Relaxed structures: P42/nmc Nb4O5(100) on P6/mmm HfB2(0001)

3 cells of Nb4O5(100) on 11 of HfB2(0001), with [011] along [5-4-10]; the film is strained by +1.6% and −3.8% in the plane and +1.2% along its normal. The learned potential PET-MAD placed the film on the substrate, for up to three pairs of terminations. DFT then relaxed up to 6 Å on each side of the interface, with the rest of the substrate held and the rest of the film rigid, and the same atoms of each slab alone.

The interface (88 B, 44 Hf, 48 Nb and 60 O atoms), relaxed in r2SCAN+rVV10:
240
Lattice="-1.5664 8.1392 0 -10.9647 -2.7131 0 0 0 40.32" pbc="T T F"
Hf -9.4 0.001 7.191
Hf -6.267 0.001 7.191
Hf -3.135 0.001 7.191
Hf -0.002 0.001 7.191
Hf -10.966 2.714 7.191
Hf -7.834 2.714 7.191
Hf -4.701 2.714 7.191
Hf -1.568 2.714 7.191
Hf -9.4 5.427 7.191
Hf -6.267 5.427 7.191
Hf -3.135 5.427 7.191
B -9.401 -1.81 8.906
B -10.967 -0.906 8.906
B -7.834 -0.906 8.906
B -4.702 -0.906 8.906
B -10.967 0.903 8.906
B -7.835 0.903 8.906
B -4.702 0.903 8.906
B -1.569 0.903 8.906
B -9.401 1.807 8.906
B -6.268 1.807 8.906
B -3.135 1.807 8.906
B -9.401 3.616 8.906
B -6.268 3.616 8.906
B -3.135 3.616 8.906
B -10.967 4.52 8.906
B -7.834 4.52 8.906
B -4.702 4.52 8.906
B -1.569 4.52 8.906
B -7.835 6.329 8.906
B -4.702 6.329 8.906
B -1.569 6.329 8.906
B -3.135 7.233 8.906
Hf -9.4 0 10.613
Hf -6.267 0 10.613
Hf -3.134 0 10.613
Hf -0.002 0 10.613
Hf -10.966 2.713 10.613
Hf -7.833 2.713 10.613
Hf -4.701 2.713 10.613
Hf -1.568 2.713 10.613
Hf -9.4 5.426 10.613
Hf -6.267 5.426 10.613
Hf -3.134 5.426 10.613
B -9.398 -1.809 12.347
B -10.965 -0.904 12.347
B -7.832 -0.904 12.347
B -4.699 -0.904 12.347
B -10.965 0.904 12.347
B -7.832 0.904 12.347
B -4.699 0.904 12.347
B -1.566 0.904 12.347
B -9.398 1.809 12.347
B -6.266 1.809 12.347
B -3.133 1.809 12.347
B -9.398 3.617 12.347
B -6.266 3.617 12.347
B -3.133 3.617 12.347
B -10.965 4.522 12.347
B -7.832 4.522 12.347
B -4.699 4.522 12.347
B -1.566 4.522 12.347
B -7.832 6.33 12.347
B -4.699 6.33 12.347
B -1.566 6.331 12.347
B -3.133 7.235 12.347
Hf -9.398 0 14.084
Hf -6.266 0 14.084
Hf -3.133 0 14.084
Hf 0 0 14.084
Hf -10.965 2.713 14.084
Hf -7.832 2.713 14.084
Hf -4.699 2.713 14.084
Hf -1.566 2.713 14.084
Hf -9.398 5.426 14.084
Hf -6.266 5.426 14.084
Hf -3.133 5.426 14.084
B -9.407 -1.809 15.805
B -10.969 -0.908 15.835
B -7.834 -0.905 15.808
B -4.69 -0.901 15.816
B -10.971 0.898 15.824
B -7.832 0.901 15.817
B -4.694 0.91 15.821
B -1.566 0.91 15.83
B -9.401 1.799 15.807
B -6.26 1.808 15.803
B -3.127 1.814 15.827
B -9.403 3.613 15.805
B -6.261 3.617 15.814
B -3.128 3.62 15.832
B -10.973 4.518 15.817
B -7.83 4.523 15.806
B -4.692 4.524 15.823
B -1.569 4.519 15.817
B -7.83 6.334 15.809
B -4.693 6.338 15.816
B -1.57 6.325 15.826
B -3.131 7.238 15.82
Hf -6.25 -0.006 17.541
Hf -10.964 2.704 17.538
Hf -7.824 2.697 17.5
Hf -9.417 5.423 17.518
Hf -6.261 5.444 17.523
Hf -9.412 -0.015 17.571
Hf -3.118 0.013 17.568
Hf -0.008 0.004 17.57
Hf -4.692 2.741 17.57
Hf -1.57 2.7 17.601
Hf -3.131 5.432 17.569
B -6.276 1.816 19.149
B -7.855 4.536 19.071
B -9.396 -1.846 19.198
B -7.798 -0.921 19.192
B -4.698 0.92 19.21
B -6.344 3.655 19.248
B -1.572 4.512 19.203
B -7.828 6.305 19.228
B -4.731 -0.895 19.292
B -7.773 0.881 19.319
B -9.329 1.77 19.31
B -3.133 1.823 19.305
B -9.361 3.61 19.268
B -3.154 3.655 19.335
B -10.941 4.481 19.261
B -1.536 6.337 19.274
B -3.148 7.268 19.341
B -10.914 0.853 19.35
B -1.577 0.924 19.431
B -4.742 4.533 19.447
B -4.77 6.355 19.371
B -10.937 -0.969 19.474
Nb -10.908 2.605 20.819
Nb -9.118 -0.311 20.91
Nb -3.245 0.1 20.942
Nb -3.057 5.604 20.895
Nb -5.811 2.742 21.231
Nb -8.131 4.761 21.218
O -5.01 0.966 21.636
O -9.797 5.851 21.57
O -1.566 4.545 21.732
O -2.601 1.606 22.522
Nb -8.48 2.134 22.482
Nb -5.39 5.576 22.504
O -1.513 7.268 22.547
O -7.889 0.138 22.562
Nb -0.665 1.072 22.593
O -4.589 3.566 22.633
O -7.368 6.213 22.557
O -10.463 2.656 22.787
O -3.384 5.623 23.04
O -3.767 -0.567 23.075
Nb -5.878 0.039 23.141
O -6.546 2.146 23.135
Nb -10.515 4.766 23.093
O -9.769 -1.423 23.211
Nb -2.591 3.608 23.159
O -8.499 4.077 23.199
O -0.628 2.937 23.331
O -1.18 0.435 24.422
O -5.853 5.001 24.421
Nb -8.427 -0.681 24.529
Nb -3.327 0.926 24.504
O -8.978 1.456 24.492
Nb -5.222 2.831 24.545
Nb -8.008 5.553 24.55
Nb -2.13 6.405 24.476
Nb -11.138 1.839 24.576
Nb -5.808 0.116 25.902
Nb -2.672 3.718 25.922
Nb -10.514 4.667 25.924
O -9.641 -1.484 25.982
O -3.803 -0.462 25.976
O -6.511 2.124 25.973
O -0.668 3.146 26.009
O -8.513 4.083 25.967
O -3.38 5.737 25.955
O -7.778 0.034 26.457
Nb -0.637 1.147 26.536
O -2.66 1.713 26.463
Nb -8.469 2.051 26.536
O -10.492 2.618 26.463
O -4.646 3.651 26.457
Nb -5.336 5.669 26.536
O -7.359 6.235 26.463
O -1.513 7.268 26.457
Nb -9.042 -0.705 27.898
Nb -3.161 0.252 27.897
O -5.227 0.83 27.898
Nb -10.993 1.156 27.897
Nb -5.909 2.912 27.898
O -2.094 4.447 27.898
Nb -7.861 4.774 27.897
O -9.926 5.351 27.898
Nb -2.776 6.529 27.898
Nb -0.629 1.166 29.194
Nb -8.461 2.071 29.194
Nb -5.328 5.688 29.194
O -2.667 1.699 29.341
O -10.499 2.603 29.341
O -7.367 6.221 29.341
O -7.806 0.038 29.356
O -4.673 3.656 29.356
O -1.541 7.273 29.356
O -9.638 -1.509 29.827
O -3.815 -0.444 29.808
O -6.505 2.109 29.827
O -0.682 3.173 29.808
O -8.514 4.078 29.808
O -3.373 5.726 29.827
Nb -5.841 0.093 29.916
Nb -2.708 3.711 29.916
Nb -10.54 4.615 29.916
O -1.212 0.445 31.182
O -9.044 1.349 31.182
O -5.911 4.967 31.182
Nb -8.401 -0.814 31.32
Nb -3.338 0.982 31.287
Nb -11.17 1.886 31.287
Nb -5.268 2.804 31.32
Nb -8.037 5.503 31.287
Nb -2.135 6.421 31.32
Nb -5.819 0.072 32.542
Nb -2.687 3.69 32.542
Nb -10.518 4.594 32.542
O -3.732 -0.513 32.614
O -0.599 3.104 32.614
O -8.431 4.008 32.614
O -9.614 -1.528 32.742
O -6.481 2.089 32.742
O -3.348 5.707 32.742
Nb -0.636 1.117 32.856
Nb -8.468 2.022 32.856
Nb -5.335 5.639 32.856
O -7.838 0.164 33.158
O -2.507 1.684 33.177
O -10.339 2.588 33.177
O -4.706 3.781 33.158
O -7.206 6.206 33.177
O -1.573 7.398 33.158

The strained slab of P42/nmc Nb4O5(100) alone (48 Nb and 60 O atoms), relaxed in r2SCAN+rVV10:
108
Lattice="-1.5664 8.1392 0 -10.9647 -2.7131 0 0 0 25.92" pbc="T T F"
O -4.667 1.574 6.388
O -1.534 5.192 6.388
O -9.366 6.096 6.388
Nb -8.998 -1.036 7.539
Nb -5.866 2.582 7.539
Nb -2.733 6.199 7.539
Nb -3.614 0.441 7.551
Nb -11.446 1.345 7.551
Nb -8.313 4.963 7.551
Nb -0.711 1.16 8.662
Nb -8.543 2.064 8.662
Nb -5.41 5.682 8.662
O -2.727 1.719 8.83
O -10.559 2.624 8.83
O -7.426 6.241 8.83
O -7.915 0.025 8.856
O -4.782 3.642 8.856
O -1.649 7.26 8.856
O -9.778 -1.488 9.405
O -3.87 -0.471 9.382
Nb -5.889 0.149 9.41
O -6.645 2.13 9.405
O -0.737 3.147 9.382
Nb -2.756 3.766 9.41
O -8.569 4.051 9.382
Nb -10.588 4.67 9.41
O -3.512 5.747 9.405
O -1.266 0.499 10.683
O -9.098 1.404 10.683
O -5.965 5.021 10.683
Nb -8.455 -0.713 10.789
Nb -3.369 1.039 10.774
Nb -11.2 1.943 10.774
Nb -5.322 2.904 10.789
Nb -8.068 5.56 10.774
Nb -2.19 6.522 10.789
Nb -5.871 0.155 12.123
Nb -2.738 3.773 12.123
Nb -10.57 4.677 12.123
O -9.713 -1.465 12.197
O -3.866 -0.417 12.185
O -6.58 2.152 12.197
O -0.733 3.2 12.185
O -8.565 4.104 12.185
O -3.447 5.77 12.197
O -7.845 0.073 12.678
O -2.726 1.753 12.684
O -10.558 2.657 12.684
O -4.712 3.69 12.678
O -7.425 6.274 12.684
O -1.579 7.308 12.678
Nb -0.703 1.186 12.757
Nb -8.535 2.091 12.757
Nb -5.402 5.708 12.757
Nb -9.108 -0.666 14.118
Nb -3.228 0.291 14.117
O -5.294 0.869 14.118
Nb -11.06 1.196 14.117
Nb -5.975 2.951 14.118
O -2.161 4.486 14.118
Nb -7.927 4.813 14.117
O -9.993 5.391 14.118
Nb -2.842 6.569 14.118
Nb -0.696 1.206 15.414
Nb -8.528 2.11 15.414
Nb -5.395 5.727 15.414
O -7.873 0.077 15.577
O -2.734 1.738 15.562
O -10.566 2.642 15.562
O -4.74 3.695 15.577
O -7.433 6.26 15.562
O -1.607 7.312 15.577
O -9.704 -1.47 16.047
O -3.881 -0.405 16.028
O -6.572 2.148 16.047
O -0.748 3.213 16.028
O -8.58 4.117 16.028
O -3.439 5.765 16.047
Nb -5.907 0.133 16.137
Nb -2.774 3.75 16.137
Nb -10.606 4.654 16.137
O -1.279 0.484 17.403
O -9.111 1.389 17.403
O -5.978 5.006 17.403
Nb -8.467 -0.775 17.541
Nb -3.405 1.021 17.507
Nb -11.237 1.925 17.507
Nb -5.334 2.843 17.541
Nb -8.104 5.543 17.507
Nb -2.202 6.46 17.541
O -3.799 -0.474 18.834
Nb -5.886 0.112 18.762
O -0.666 3.143 18.834
Nb -2.753 3.729 18.762
O -8.498 4.048 18.834
Nb -10.585 4.633 18.762
O -9.68 -1.489 18.963
O -6.547 2.129 18.963
O -3.414 5.746 18.963
Nb -0.702 1.157 19.077
Nb -8.534 2.061 19.077
Nb -5.401 5.678 19.077
O -7.905 0.203 19.379
O -2.573 1.724 19.398
O -10.405 2.628 19.398
O -4.772 3.82 19.379
O -7.273 6.245 19.398
O -1.639 7.438 19.379

The interface (88 B, 44 Hf, 48 Nb and 60 O atoms), relaxed in r2SCAN+rVV10:
240
Lattice="-1.5664 8.1392 0 -10.9647 -2.7131 0 0 0 40.32" pbc="T T F"
B -9.397 -1.812 7.052
B -10.961 -0.907 7.052
B -7.828 -0.907 7.052
B -4.696 -0.907 7.052
B -10.963 0.901 7.052
B -7.831 0.901 7.052
B -4.698 0.901 7.052
B -1.565 0.901 7.052
B -9.395 1.806 7.052
B -6.262 1.806 7.052
B -3.129 1.806 7.052
B -9.397 3.614 7.052
B -6.264 3.614 7.052
B -3.131 3.614 7.052
B -10.961 4.519 7.052
B -7.828 4.519 7.052
B -4.696 4.519 7.052
B -1.563 4.519 7.052
B -7.831 6.327 7.052
B -4.698 6.327 7.052
B -1.565 6.327 7.052
B -3.129 7.232 7.052
Hf -9.399 -0.002 8.656
Hf -6.266 -0.002 8.656
Hf -3.133 -0.002 8.656
Hf -10.965 2.711 8.656
Hf -7.833 2.711 8.656
Hf -4.7 2.711 8.656
Hf -1.567 2.711 8.656
Hf -9.399 5.424 8.656
Hf -6.266 5.424 8.656
Hf -3.133 5.424 8.656
Hf -1.567 8.137 8.656
B -9.398 -1.81 10.403
B -10.965 -0.907 10.404
B -7.832 -0.906 10.404
B -4.699 -0.906 10.404
B -10.964 0.902 10.403
B -7.831 0.902 10.403
B -4.699 0.902 10.403
B -1.566 0.902 10.403
B -9.398 1.806 10.404
B -6.266 1.806 10.404
B -3.133 1.806 10.404
B -9.398 3.616 10.403
B -6.265 3.616 10.403
B -3.132 3.616 10.403
B -10.965 4.52 10.404
B -7.832 4.52 10.404
B -4.699 4.52 10.404
B -1.566 4.52 10.404
B -7.831 6.329 10.403
B -4.699 6.329 10.403
B -1.566 6.329 10.403
B -3.133 7.233 10.404
Hf -9.398 0 12.125
Hf -6.266 0 12.125
Hf -3.133 0 12.125
Hf 0 0 12.125
Hf -10.965 2.713 12.125
Hf -7.832 2.713 12.125
Hf -4.699 2.713 12.125
Hf -1.566 2.713 12.125
Hf -9.398 5.426 12.125
Hf -6.266 5.426 12.125
Hf -3.133 5.426 12.125
B -9.398 -1.809 13.862
B -10.965 -0.904 13.862
B -7.832 -0.904 13.862
B -4.699 -0.904 13.862
B -10.965 0.904 13.862
B -7.832 0.904 13.862
B -4.699 0.904 13.862
B -1.566 0.904 13.862
B -9.398 1.809 13.862
B -6.266 1.809 13.862
B -3.133 1.809 13.862
B -9.398 3.617 13.862
B -6.266 3.617 13.862
B -3.133 3.617 13.862
B -10.965 4.522 13.862
B -7.832 4.522 13.862
B -4.699 4.522 13.862
B -1.566 4.522 13.862
B -7.832 6.33 13.862
B -4.699 6.33 13.862
B -1.566 6.331 13.862
B -3.133 7.235 13.862
Hf -9.395 -0.004 15.587
Hf -6.261 0.008 15.586
Hf -3.133 0.005 15.595
Hf -10.966 2.705 15.587
Hf -7.828 2.717 15.59
Hf -4.696 2.722 15.596
Hf -1.569 2.716 15.599
Hf -9.393 5.425 15.585
Hf -6.261 5.436 15.593
Hf -3.134 5.421 15.595
Hf -1.571 8.133 15.597
B -9.395 -1.825 17.322
B -10.972 -0.905 17.349
B -7.812 -0.902 17.287
B -4.712 -0.882 17.349
B -10.973 0.889 17.343
B -7.816 0.909 17.345
B -4.699 0.926 17.344
B -9.381 1.796 17.309
B -6.268 1.823 17.332
B -9.385 3.61 17.329
B -6.274 3.634 17.337
B -10.968 4.501 17.312
B -7.838 4.53 17.327
B -1.575 6.303 17.344
B -7.84 6.355 17.334
B -3.135 7.221 17.345
B -1.563 0.911 17.362
B -3.115 1.831 17.352
B -3.116 3.63 17.394
B -4.692 4.543 17.36
B -1.57 4.511 17.383
B -4.69 6.34 17.36
Hf -9.329 -0.059 18.97
Hf -3.152 0.021 19.029
Hf -10.879 2.673 18.993
Hf -4.736 2.734 19.002
Hf -9.423 5.433 19.003
Hf -6.301 5.486 19.013
Hf -1.568 8.078 18.985
Hf -6.272 0.085 19.139
Hf -7.83 2.759 19.104
Hf -1.53 2.675 19.223
Hf -3.146 5.425 19.259
O -7.839 -0.892 20.303
O -6.312 2.053 20.491
O -2.934 5.608 21.306
Nb -9.942 1.159 21.418
Nb -3.547 1.716 21.428
Nb -8.101 5.974 21.431
Nb -1.615 -0.205 21.492
Nb -6.11 3.986 21.46
Nb -11.89 3.012 21.58
Nb -4.356 -1.06 22.492
Nb -8.995 3.532 22.58
O -6.329 -0.448 22.742
O -8.346 1.523 22.707
Nb -1.203 2.611 22.656
O -3.184 3.189 22.843
O -5.192 5.128 22.79
O -0.456 0.669 22.853
O -10.939 4.164 22.868
O -10.146 -0.04 23.2
O -4.369 0.971 23.235
O -7.073 3.479 23.291
O -8.974 5.528 23.274
O -3.962 7.158 23.297
Nb -9.43 -1.979 23.414
Nb -6.376 1.508 23.365
O -1.25 4.612 23.387
Nb -3.254 5.183 23.427
O -9.533 2.896 24.633
O -6.408 6.48 24.607
Nb -6.928 -1.105 24.683
Nb -1.105 -0.194 24.71
Nb -8.925 0.77 24.659
O -1.722 1.954 24.676
Nb -3.856 2.475 24.699
Nb -11.673 3.403 24.738
Nb -5.805 4.327 24.698
Nb -9.47 -2.006 26.039
O -10.175 0.007 26.115
O -4.331 1.032 26.133
Nb -6.356 1.579 26.059
O -7.044 3.605 26.137
O -1.199 4.653 26.136
Nb -3.218 5.213 26.108
O -9.02 5.568 26.122
O -3.916 7.235 26.149
O -6.327 -0.414 26.621
O -0.481 0.62 26.615
O -8.312 1.524 26.615
O -3.194 3.204 26.621
O -11.026 4.108 26.621
O -5.18 5.141 26.615
Nb -4.304 -0.98 26.694
Nb -1.171 2.637 26.694
Nb -9.003 3.542 26.694
O -8.894 -1.298 28.056
Nb -1.744 -0.12 28.056
Nb -9.576 0.785 28.056
Nb -3.696 1.742 28.055
O -5.762 2.32 28.056
Nb -11.527 2.646 28.055
Nb -6.443 4.402 28.056
O -2.629 5.937 28.056
Nb -8.395 6.264 28.055
Nb -4.296 -0.961 29.352
Nb -1.163 2.656 29.352
Nb -8.995 3.561 29.352
O -6.335 -0.428 29.5
O -0.509 0.624 29.514
O -8.34 1.528 29.514
O -3.202 3.189 29.5
O -11.034 4.093 29.5
O -5.208 5.146 29.514
O -10.172 -0.019 29.985
O -4.349 1.046 29.966
O -7.04 3.599 29.985
O -1.216 4.663 29.966
O -9.048 5.568 29.966
O -3.907 7.216 29.985
Nb -9.508 -2.034 30.075
Nb -6.375 1.584 30.075
Nb -3.242 5.201 30.075
O -1.747 1.935 31.341
O -9.578 2.84 31.341
O -6.446 6.457 31.341
Nb -7.005 -1.146 31.445
Nb -3.872 2.472 31.445
Nb -11.704 3.376 31.445
Nb -1.103 -0.228 31.479
Nb -8.935 0.676 31.479
Nb -5.802 4.294 31.479
Nb -9.486 -2.055 32.7
Nb -6.354 1.563 32.7
Nb -3.221 5.18 32.7
O -4.266 0.977 32.772
O -1.134 4.594 32.772
O -8.966 5.499 32.772
O -10.148 -0.038 32.901
O -7.015 3.579 32.901
O -3.882 7.197 32.901
Nb -4.303 -1.01 33.015
Nb -1.17 2.608 33.015
Nb -9.002 3.512 33.015
O -6.174 -0.443 33.336
O -0.541 0.749 33.317
O -8.373 1.654 33.317
O -3.041 3.174 33.336
O -10.873 4.079 33.336
O -5.24 5.271 33.317

The interface (88 B, 44 Hf, 48 Nb and 60 O atoms), relaxed in r2SCAN+rVV10:
240
Lattice="-1.5664 8.1392 0 -10.9647 -2.7131 0 0 0 40.32" pbc="T T F"
B -9.397 -1.812 6.702
B -10.961 -0.907 6.703
B -7.828 -0.907 6.703
B -4.696 -0.907 6.703
B -10.963 0.901 6.702
B -7.831 0.901 6.702
B -4.698 0.901 6.702
B -1.565 0.901 6.702
B -9.395 1.806 6.703
B -6.262 1.806 6.703
B -3.129 1.806 6.703
B -9.397 3.614 6.702
B -6.264 3.614 6.702
B -3.131 3.614 6.702
B -10.961 4.519 6.703
B -7.828 4.519 6.703
B -4.696 4.519 6.703
B -1.563 4.519 6.703
B -7.831 6.327 6.702
B -4.698 6.327 6.702
B -1.565 6.327 6.702
B -3.129 7.232 6.703
Hf -9.399 -0.002 8.306
Hf -6.266 -0.002 8.306
Hf -3.133 -0.002 8.306
Hf -10.965 2.711 8.306
Hf -7.833 2.711 8.306
Hf -4.7 2.711 8.306
Hf -1.567 2.711 8.306
Hf -9.399 5.424 8.306
Hf -6.266 5.424 8.306
Hf -3.133 5.424 8.306
Hf -1.567 8.137 8.306
B -9.398 -1.81 10.054
B -10.965 -0.907 10.054
B -7.832 -0.906 10.054
B -4.699 -0.906 10.054
B -10.964 0.902 10.054
B -7.831 0.902 10.054
B -4.699 0.902 10.054
B -1.566 0.902 10.054
B -9.398 1.806 10.054
B -6.266 1.806 10.054
B -3.133 1.806 10.054
B -9.398 3.616 10.054
B -6.265 3.616 10.054
B -3.132 3.616 10.054
B -10.965 4.52 10.054
B -7.832 4.52 10.054
B -4.699 4.52 10.054
B -1.566 4.52 10.054
B -7.831 6.329 10.054
B -4.699 6.329 10.054
B -1.566 6.329 10.054
B -3.133 7.233 10.054
Hf -9.398 0 11.775
Hf -6.266 0 11.775
Hf -3.133 0 11.775
Hf 0 0 11.775
Hf -10.965 2.713 11.775
Hf -7.832 2.713 11.775
Hf -4.699 2.713 11.775
Hf -1.566 2.713 11.775
Hf -9.398 5.426 11.775
Hf -6.266 5.426 11.775
Hf -3.133 5.426 11.775
B -9.398 -1.809 13.513
B -10.965 -0.904 13.513
B -7.832 -0.904 13.513
B -4.699 -0.904 13.513
B -10.965 0.904 13.513
B -7.832 0.904 13.513
B -4.699 0.904 13.513
B -1.566 0.904 13.513
B -9.398 1.809 13.513
B -6.266 1.809 13.513
B -3.133 1.809 13.513
B -9.398 3.617 13.513
B -6.266 3.617 13.513
B -3.133 3.617 13.513
B -10.965 4.522 13.513
B -7.832 4.522 13.513
B -4.699 4.522 13.513
B -1.566 4.522 13.513
B -7.832 6.33 13.513
B -4.699 6.33 13.513
B -1.566 6.331 13.513
B -3.133 7.235 13.513
Hf -9.394 -0.007 15.24
Hf -6.262 -0.007 15.239
Hf -3.132 0.001 15.242
Hf -10.97 2.724 15.246
Hf -7.831 2.721 15.242
Hf -4.702 2.718 15.246
Hf -1.571 2.719 15.238
Hf -12.527 5.425 15.247
Hf -6.269 5.426 15.249
Hf -3.132 5.424 15.249
Hf -9.396 5.426 15.255
B -9.419 1.826 16.942
B -9.387 -1.813 17.009
B -10.966 -0.902 16.958
B -7.807 -0.92 16.995
B -4.711 -0.916 16.976
B -10.985 0.918 16.963
B -7.802 0.899 16.951
B -4.717 0.914 16.986
B -1.558 0.912 16.975
B -6.255 1.801 16.957
B -3.143 1.83 16.969
B -9.413 3.64 16.983
B -6.267 3.617 16.995
B -3.139 3.615 17.005
B -10.961 4.528 17.034
B -7.835 4.523 17.019
B -4.706 4.511 17.017
B -1.567 4.526 16.998
B -7.833 6.317 17.032
B -4.7 6.326 16.988
B -1.554 6.341 17.012
B -3.125 7.239 16.98
Hf -9.37 0.046 18.536
Hf -3.159 0.044 18.576
Hf -7.877 2.646 18.575
Hf -6.251 0.015 18.748
Hf -0.01 0.043 18.737
Hf -10.893 2.687 18.747
Hf -1.555 2.686 18.717
Hf -3.102 5.405 18.702
Hf -4.798 2.694 18.769
Hf -6.246 5.485 18.763
Hf -9.428 5.42 18.862
O -4.543 -0.76 20.078
O -6.323 1.733 20.117
O -9.275 3.663 20.084
O -11.059 5.787 20.369
O -1.318 3.059 20.694
O -3.176 5.191 20.694
Nb -7.106 3.656 20.842
Nb -10.291 -0.257 20.882
Nb -3.921 7.141 20.885
Nb -7.558 0.831 21.783
Nb -9.561 2.526 21.843
O -11.608 3.209 21.775
Nb -2.041 1.695 21.87
Nb -4.536 4.412 21.894
Nb -12.203 5.005 21.899
Nb -6.564 6.28 21.874
O -3.844 2.431 21.959
O -6.878 -1.128 22.053
O -9.563 -2.093 23.341
Nb -10.229 -0.077 23.306
Nb -7.12 3.555 23.321
O -9.168 4.117 23.331
O -4.431 -0.409 23.396
O -6.391 1.531 23.362
O -1.286 3.175 23.395
O -3.267 5.119 23.416
Nb -3.989 7.113 23.37
O -8.264 0.027 23.816
O -2.376 1.015 23.846
O -10.217 1.945 23.811
O -1.988 7.211 23.834
Nb -4.444 1.612 23.926
O -5.152 3.631 23.864
Nb -1.29 5.178 23.923
O -7.128 5.572 23.866
Nb -9.135 6.147 23.869
Nb -5.09 -1.115 25.291
O -10.803 -0.793 25.274
Nb -7.025 0.735 25.269
Nb -1.933 2.493 25.293
O -7.69 2.835 25.271
Nb -9.776 3.396 25.274
Nb -3.875 4.336 25.29
Nb -11.705 5.254 25.287
O -4.559 6.444 25.302
Nb -4.446 1.599 26.645
Nb -1.313 5.216 26.645
Nb -9.145 6.12 26.645
O -8.274 -0.004 26.723
O -2.426 1.031 26.717
O -10.258 1.936 26.717
O -5.141 3.613 26.723
O -7.125 5.553 26.717
O -2.008 7.231 26.723
O -9.548 -2.1 27.209
O -4.429 -0.42 27.215
O -6.415 1.518 27.209
O -1.297 3.197 27.215
O -9.129 4.102 27.215
O -3.283 5.135 27.209
Nb -10.238 -0.082 27.288
Nb -7.106 3.535 27.288
Nb -3.973 7.153 27.288
O -6.99 -1.306 28.646
Nb -7.672 0.772 28.635
Nb -1.79 1.739 28.641
O -3.857 2.311 28.646
Nb -9.622 2.643 28.641
O -11.689 3.216 28.646
Nb -4.539 4.39 28.635
Nb -12.371 5.294 28.635
Nb -6.489 6.26 28.641
O -9.535 -2.085 30.04
O -4.419 -0.415 30.049
Nb -10.262 -0.111 30
O -6.402 1.533 30.04
O -1.286 3.203 30.049
Nb -7.129 3.506 30
O -9.118 4.107 30.049
O -3.269 5.15 30.04
Nb -3.996 7.123 30
O -8.261 -0.012 30.555
O -2.42 1.038 30.586
Nb -4.453 1.578 30.642
O -10.252 1.943 30.586
O -5.128 3.606 30.555
Nb -1.32 5.195 30.642
O -7.119 5.56 30.586
Nb -9.152 6.1 30.642
O -1.996 7.223 30.555
Nb -5.039 -1.231 32.024
O -10.946 -0.961 32.045
Nb -7.124 0.752 31.998
Nb -1.906 2.387 32.024
O -7.813 2.656 32.045
Nb -9.738 3.291 32.024
Nb -3.991 4.37 31.998
Nb -11.823 5.274 31.998
O -4.68 6.274 32.045
Nb -7.486 -1.803 33.306
Nb -4.353 1.815 33.306
Nb -1.22 5.432 33.306
O -8.056 -0.011 33.55
O -2.522 1.468 33.647
O -10.354 2.372 33.647
O -4.923 3.606 33.55
O -7.221 5.99 33.647
O -1.79 7.224 33.55

The strained slab of P42/nmc Nb4O5(100) alone (48 Nb and 60 O atoms), relaxed in r2SCAN+rVV10:
108
Lattice="-1.5664 8.1392 0 -10.9647 -2.7131 0 0 0 26.88" pbc="T T F"
O -4.389 -0.611 6.781
O -1.256 3.007 6.781
O -9.088 3.911 6.782
O -9.699 -1.947 6.916
O -6.566 1.671 6.917
O -3.433 5.288 6.917
Nb -10.375 -0.159 7.051
Nb -7.242 3.459 7.051
Nb -4.109 7.075 7.051
O -6.905 -0.98 8.398
Nb -7.566 0.916 8.391
Nb -1.798 2.03 8.366
O -3.772 2.637 8.398
Nb -9.63 2.933 8.366
O -11.604 3.541 8.398
Nb -4.433 4.533 8.391
Nb -12.265 5.438 8.391
Nb -6.497 6.551 8.366
Nb -10.251 0.123 9.703
Nb -7.118 3.741 9.703
Nb -3.985 7.358 9.703
O -9.574 -1.917 9.838
O -4.45 -0.239 9.824
O -6.441 1.701 9.838
O -1.318 3.379 9.824
O -9.15 4.283 9.824
O -3.308 5.318 9.838
O -2.458 1.217 10.333
O -10.29 2.121 10.333
O -7.157 5.739 10.333
Nb -7.582 -1.823 10.382
O -8.309 0.157 10.352
Nb -4.449 1.794 10.382
O -5.176 3.774 10.352
Nb -1.316 5.412 10.381
O -2.043 7.392 10.352
O -10.847 -0.621 11.73
O -7.714 2.997 11.731
O -4.581 6.614 11.731
Nb -5.092 -0.959 11.751
Nb -7.043 0.918 11.753
Nb -1.96 2.658 11.751
Nb -9.791 3.563 11.751
Nb -3.91 4.535 11.753
Nb -11.742 5.439 11.753
Nb -7.604 -1.849 13.109
Nb -4.471 1.768 13.109
Nb -1.338 5.386 13.109
O -8.299 0.165 13.188
O -2.451 1.201 13.181
O -10.283 2.105 13.181
O -5.167 3.783 13.188
O -7.15 5.723 13.181
O -2.034 7.4 13.188
O -9.574 -1.93 13.673
O -4.455 -0.25 13.679
O -6.441 1.687 13.673
O -1.322 3.367 13.679
O -9.154 4.271 13.679
O -3.308 5.305 13.673
Nb -10.264 0.088 13.752
Nb -7.131 3.705 13.752
Nb -3.998 7.323 13.752
Nb -10.83 -2.676 15.099
O -7.016 -1.137 15.11
Nb -7.697 0.942 15.099
Nb -1.815 1.908 15.106
O -3.883 2.481 15.11
Nb -9.647 2.813 15.106
O -11.715 3.385 15.11
Nb -4.565 4.559 15.099
Nb -6.515 6.43 15.106
O -9.56 -1.915 16.505
O -4.444 -0.245 16.514
Nb -10.288 0.058 16.465
O -6.428 1.702 16.505
O -1.312 3.372 16.514
Nb -7.155 3.676 16.465
O -9.144 4.277 16.514
O -3.295 5.32 16.505
Nb -4.022 7.293 16.465
O -8.287 0.158 17.02
O -5.154 3.775 17.02
O -2.021 7.393 17.02
Nb -7.611 -1.87 17.106
O -2.446 1.208 17.051
Nb -4.478 1.748 17.106
O -10.277 2.112 17.051
Nb -1.345 5.365 17.106
O -7.145 5.73 17.051
Nb -5.064 -1.061 18.488
O -10.971 -0.792 18.51
Nb -7.15 0.922 18.462
Nb -1.931 2.556 18.488
O -7.838 2.826 18.51
Nb -9.763 3.461 18.488
Nb -4.017 4.539 18.462
Nb -11.849 5.444 18.462
O -4.706 6.443 18.51
Nb -7.511 -1.633 19.771
Nb -4.378 1.984 19.771
Nb -1.246 5.602 19.771
O -8.081 0.159 20.015
O -4.949 3.776 20.015
O -1.816 7.394 20.015
O -2.548 1.638 20.111
O -10.38 2.542 20.111
O -7.247 6.159 20.111
